Relaxed structures from a DFT study of these cases:
- bulk tetragonal (P4mm) KNbO3; stress-free
- bulk fcc Ag; stress-free
- a shorted capacitor of tetragonal (P4mm) KNbO3 (001) between Ag(001) electrodes; 17 cation planes thick, ending in NbO2, fcc Ag strained to fit the film, abrupt single-domain model

They can include metastable forms, forms that only their symmetry keeps from distorting, and reference structures, such as a clean host or a free molecule. Many lattices were held, and may come from another functional. Learned potentials proposed many of the starting structures, and made any amorphous part.

The film's bulk crystal (KNbO3), relaxed in r2SCAN+rVV10 with the lattice free:
{"group": "P4mm", "cell": {"a": 3.97, "c": 4.063}, "sites": [["K", "1a", 0, 0, 0.0014], ["Nb", "1b", 0.5, 0.5, 0.5175], ["O", "1b", 0.5, 0.5, 0.9749], ["O", "2c", 0, 0.5, 0.4781]]}

A periodic stack of film and electrode (10 Ag, 8 K, 9 Nb and 26 O atoms), relaxed in r2SCAN+rVV10 with its third lattice vector free:
53
Lattice="3.9696 0 0 0 3.9696 0 0 0 46.0017" pbc="T T T"
O 1.985 0 1.819
O 0 1.985 1.819
Nb 1.985 1.985 2.02
O 1.985 1.985 3.866
K 0 0 3.98
O 1.985 0 5.92
O 0 1.985 5.92
Nb 1.985 1.985 6.081
O 1.985 1.985 7.948
K 0 0 8.039
O 1.985 0 9.989
O 0 1.985 9.989
Nb 1.985 1.985 10.109
O 1.985 1.985 12.009
K 0 0 12.073
O 1.985 0 14.044
O 0 1.985 14.044
Nb 1.985 1.985 14.096
K 0 0 16.076
O 1.985 1.985 16.063
Nb 1.985 1.985 18.05
O 1.985 0 18.086
O 0 1.985 18.086
K 0 0 20.069
O 1.985 1.985 20.119
Nb 1.985 1.985 22.023
O 1.985 0 22.141
O 0 1.985 22.141
K 0 0 24.09
O 1.985 1.985 24.191
Nb 1.985 1.985 26.047
O 1.985 0 26.234
O 0 1.985 26.234
K 0 0 28.166
O 1.985 1.985 28.303
Nb 1.985 1.985 30.126
O 1.985 0 30.361
O 0 1.985 30.361
Ag 1.985 0 32.832
Ag 0 1.985 32.832
Ag 0 0 34.919
Ag 1.985 1.985 34.899
Ag 1.985 0 37.024
Ag 0 1.985 37.024
Ag 0 0 39.127
Ag 1.985 1.985 39.146
Ag 1.985 0 41.21
Ag 0 1.985 41.21
O 1.985 0 43.688
O 0 1.985 43.688
Nb 1.985 1.985 43.927
O 1.985 1.985 45.748
K 0 0 45.886
